Relaxed crystal structures

Ta3Sn2C2 (R-3m), relaxed in r2SCAN:
{"group": "R-3m", "cell": {"a": 3.198, "c": 36.597}, "sites": [["Ta", "3a", 0, 0, 0], ["Ta", "6c", 0, 0, 0.4014], ["C", "6c", 0, 0, 0.2981], ["Sn", "6c", 0, 0, 0.1311]]}

Ta2HgC (P-3m1), relaxed in r2SCAN:
{"group": "P-3m1", "cell": {"a": 3.135, "c": 14.592}, "sites": [["Ta", "2d", "1/3", "2/3", 0.0852], ["C", "2c", 0, 0, 0.1693], ["Ta", "2d", "2/3", "1/3", 0.252], ["Hg", "2d", "1/3", "2/3", 0.4149]]}

Ta2HgC (P-3m1), relaxed in PBEsol:
{"group": "P-3m1", "cell": {"a": 3.12, "c": 14.458}, "sites": [["Ta", "2d", "1/3", "2/3", 0.0857], ["C", "2c", 0, 0, 0.1699], ["Ta", "2d", "2/3", "1/3", 0.2529], ["Hg", "2d", "1/3", "2/3", 0.4154]]}

Ta3Au2C2 (P63/mmc), relaxed in r2SCAN:
{"group": "P6_3/mmc", "cell": {"a": 3.116, "c": 23.605}, "sites": [["Ta", "2b", 0, 0, 0.25], ["C", "4f", "1/3", "2/3", 0.1919], ["Ta", "4f", "2/3", "1/3", 0.1426], ["Au", "4f", "1/3", "2/3", 0.0491]]}

Ta9Au8C6 (P-3), relaxed in r2SCAN:
{"group": "P-3", "cell": {"a": 5.589, "c": 12.35}, "sites": [["Ta", "1a", 0, 0, 0], ["Ta", "2d", "1/3", "2/3", -0.0001], ["C", "6g", 0.3354, -0.0005, 0.1076], ["Ta", "6g", 0.6685, -0.0015, 0.1937], ["Au", "2d", "1/3", "2/3", 0.3674], ["Au", "6g", 0.8145, 0.6648, 0.4004]]}

Ta3C2As2 (R-3m), relaxed in r2SCAN:
{"group": "R-3m", "cell": {"a": 3.232, "c": 33.21}, "sites": [["Ta", "3a", 0, 0, 0], ["Ta", "6c", 0, 0, 0.4072], ["C", "6c", 0, 0, 0.2942], ["As", "6c", 0, 0, 0.131]]}

Ta3Au2C (P3m1), relaxed in r2SCAN:
{"group": "P3m1", "cell": {"a": 3.083, "c": 11.643}, "sites": [["C", "1a", 0, 0, 0], ["Ta", "1b", "1/3", "2/3", 0.1066], ["Au", "1c", "2/3", "1/3", 0.2968], ["Au", "1a", 0, 0, 0.4962], ["Ta", "1b", "1/3", "2/3", 0.6833], ["Ta", "1c", "2/3", "1/3", 0.8934]]}

Ta6Au5C4 (R-3m), relaxed in r2SCAN:
{"group": "R-3m", "cell": {"a": 3.128, "c": 76.687}, "sites": [["Au", "3a", 0, 0, 0], ["Ta", "6c", 0, 0, 0.6966], ["C", "6c", 0, 0, 0.0454], ["Ta", "6c", 0, 0, 0.3961], ["C", "6c", 0, 0, 0.7466], ["Ta", "6c", 0, 0, 0.0953], ["Au", "6c", 0, 0, 0.4571], ["Au", "6c", 0, 0, 0.8191]]}

Ta6Au5C4 (P63/mmc), relaxed in r2SCAN:
{"group": "P6_3/mmc", "cell": {"a": 3.189, "c": 49.597}, "sites": [["Au", "4f", "1/3", "2/3", 0.0215], ["Au", "4e", 0, 0, 0.0647], ["Ta", "4f", "2/3", "1/3", 0.1077], ["C", "4f", "1/3", "2/3", 0.1297], ["Ta", "4e", 0, 0, 0.1565], ["C", "4f", "2/3", "1/3", 0.1833], ["Ta", "4f", "1/3", "2/3", 0.2051], ["Au", "2b", 0, 0, 0.25]]}

Ta6Au5C4 (P-3m1), relaxed in r2SCAN:
{"group": "P-3m1", "cell": {"a": 3.193, "c": 24.728}, "sites": [["Au", "1a", 0, 0, 0], ["Au", "2d", "1/3", "2/3", 0.0869], ["Ta", "2d", "2/3", "1/3", 0.173], ["C", "2c", 0, 0, 0.2171], ["Ta", "2d", "1/3", "2/3", 0.2709], ["C", "2d", "2/3", "1/3", 0.3244], ["Ta", "2c", 0, 0, 0.3686], ["Au", "2d", "1/3", "2/3", 0.4552]]}

Ta6Au7C4 (R-3m), relaxed in r2SCAN:
{"group": "R-3m", "cell": {"a": 3.136, "c": 89.107}, "sites": [["Au", "3a", 0, 0, 0], ["Au", "6c", 0, 0, 0.6914], ["Ta", "6c", 0, 0, 0.3825], ["C", "6c", 0, 0, 0.0623], ["Ta", "6c", 0, 0, 0.7437], ["C", "6c", 0, 0, 0.4253], ["Ta", "6c", 0, 0, 0.1053], ["Au", "6c", 0, 0, 0.463], ["Au", "6c", 0, 0, 0.8211]]}

Ta6Au7C4 (R-3m), relaxed in r2SCAN:
{"group": "R-3m", "cell": {"a": 3.105, "c": 90.434}, "sites": [["Au", "3a", 0, 0, 0], ["Au", "6c", 0, 0, 0.6915], ["Ta", "6c", 0, 0, 0.3824], ["C", "6c", 0, 0, 0.7294], ["Ta", "6c", 0, 0, 0.0773], ["C", "6c", 0, 0, 0.4252], ["Ta", "6c", 0, 0, 0.7722], ["Au", "6c", 0, 0, 0.4631], ["Au", "6c", 0, 0, 0.1545]]}

Ta6Au7C4 (R3m), relaxed in r2SCAN:
{"group": "R3m", "cell": {"a": 3.117, "c": 89.84}, "sites": [["C", "3a", 0, 0, 0], ["Ta", "3a", 0, 0, 0.3471], ["Au", "3a", 0, 0, 0.038], ["Au", "3a", 0, 0, 0.7295], ["Au", "3a", 0, 0, 0.421], ["Ta", "3a", 0, 0, 0.1121], ["C", "3a", 0, 0, 0.4589], ["Ta", "3a", 0, 0, 0.8065], ["C", "3a", 0, 0, 0.1547], ["Ta", "3a", 0, 0, 0.5029], ["C", "3a", 0, 0, 0.8505], ["Ta", "3a", 0, 0, 0.1973], ["Au", "3a", 0, 0, 0.8884], ["Au", "3a", 0, 0, 0.5797], ["Au", "3a", 0, 0, 0.2707], ["Au", "3a", 0, 0, 0.962], ["Ta", "3a", 0, 0, 0.6529]]}
